Relaxed surfaces of K4SO5 (Cmc21)

Miller indices refer to the conventional cell with roughly a = 5.5 Å, b = 19.2 Å, c = 7.6 Å. A slab's termination, or an adsorbate's site, needn't be the most stable one. Unless it was free, the lattice is the bulk crystal's, which may come from another functional.

A (010) slab (16 K, 20 O and 4 S atoms), relaxed in r2SCAN+rVV10:
40
Lattice="5.5044 0 0 0 7.7624 0 0 0 31.6054" pbc="T T F"
K 0 2.576 7.666
O 1.539 0.6 8.254
O 3.966 0.6 8.254
K 0 6.261 8.844
S 2.752 0.366 9.068
O 2.752 6.724 9.57
O 0 3.928 9.722
K 2.752 3.997 10.08
O 2.752 1.294 10.228
K 0 1.49 10.779
K 0 5.108 12.067
K 2.752 7.614 12.489
O 2.752 4.744 12.699
O 0 7.595 12.833
O 2.752 2.464 13.575
S 2.752 3.907 13.919
K 0 1.82 14.385
O 1.544 4.204 14.739
O 3.96 4.204 14.739
K 0 6.311 14.978
K 2.752 2.43 16.627
O 1.208 0.323 16.866
O 4.297 0.323 16.866
K 2.752 5.702 17.22
S 0 0.026 17.686
O 0 6.346 18.03
O 2.752 3.714 18.773
O 0 0.863 18.906
K 0 3.733 19.117
K 2.752 1.227 19.538
K 2.752 5.371 20.826
O 0 5.175 21.377
K 0 0.115 21.526
O 2.752 0.047 21.883
O 0 2.843 22.035
S 0 4.247 22.538
K 2.752 2.38 22.761
O 1.213 4.481 23.351
O 4.291 4.481 23.351
K 2.752 6.457 23.939

A (010) slab (16 K, 20 O and 4 S atoms), relaxed in r2SCAN+rVV10:
40
Lattice="5.5044 0 0 0 7.7624 0 0 0 31.8729" pbc="T T F"
K 0 5.186 7.843
O 2.752 4.705 8.175
K 2.752 7.678 8.341
O 0 7.447 8.755
O 2.752 2.488 9.208
S 2.752 3.953 9.448
K 0 1.889 9.88
O 1.542 4.296 10.247
O 3.962 4.296 10.247
K 0 6.302 10.902
K 2.752 2.68 12.272
O 1.209 0.557 12.613
O 4.296 0.557 12.613
K 2.752 6.066 13.099
S 0 0.326 13.446
O 0 6.673 13.909
O 2.752 3.978 14.442
O 0 1.244 14.605
K 0 3.996 14.796
K 2.752 1.486 15.234
K 2.752 5.367 16.639
K 0 0.115 17.077
O 0 5.126 17.268
O 2.752 0.097 17.431
O 0 2.792 17.964
S 0 4.207 18.427
K 2.752 2.185 18.774
O 1.209 4.438 19.26
O 4.296 4.438 19.26
K 2.752 6.561 19.601
K 0 2.421 20.971
O 1.542 0.415 21.626
O 3.962 0.415 21.626
K 0 5.77 21.993
S 2.752 0.072 22.425
O 2.752 6.369 22.665
O 0 3.566 23.118
K 2.752 3.796 23.531
O 2.752 0.824 23.697
K 0 1.305 24.03

A (010) slab (24 K, 30 O and 6 S atoms), relaxed in r2SCAN+rVV10 with the first 22 atoms held:
60
Lattice="5.5044 0 0 0 7.7624 0 0 0 40.4446" pbc="T T F"
K 0 6.438 14.986
K 2.752 2.557 16.619
O 1.207 0.439 16.852
O 4.298 0.439 16.852
K 2.752 5.88 17.268
S 0 0.196 17.69
O 0 6.541 18.134
O 2.752 3.856 18.743
O 0 1.108 18.854
K 0 3.895 19.075
K 2.752 1.356 19.54
K 2.752 5.238 20.905
K 0 0.014 21.37
O 0 4.989 21.59
O 2.752 7.737 21.701
O 0 2.66 22.311
S 0 4.077 22.755
K 2.752 1.999 23.176
O 1.207 4.321 23.593
O 4.298 4.321 23.593
K 2.752 6.438 23.825
K 0 2.557 25.458
K 0 2.705 7.667
O 1.539 0.732 8.264
O 3.966 0.732 8.264
K 0 6.394 8.851
S 2.752 0.498 9.077
O 2.752 6.856 9.58
O 0 4.058 9.72
K 2.752 4.127 10.08
O 2.752 1.426 10.238
K 0 1.62 10.784
K 0 5.237 12.071
K 2.752 7.739 12.494
O 2.752 4.866 12.698
O 0 7.719 12.836
O 2.752 2.589 13.584
S 2.752 4.034 13.921
K 0 1.95 14.379
O 1.544 4.333 14.74
O 3.961 4.333 14.74
O 1.544 0.452 25.705
O 3.961 0.452 25.705
K 0 5.832 26.066
S 2.752 0.152 26.523
O 2.752 6.47 26.861
O 0 3.838 27.608
O 2.752 0.985 27.746
K 2.752 3.858 27.951
K 0 1.356 28.374
K 0 5.502 29.661
O 2.752 5.308 30.207
K 2.752 0.246 30.365
O 0 0.177 30.724
O 2.752 2.975 30.865
S 2.752 4.38 31.368
K 0 2.513 31.593
O 1.539 4.613 32.181
O 3.966 4.613 32.181
K 0 6.586 32.778
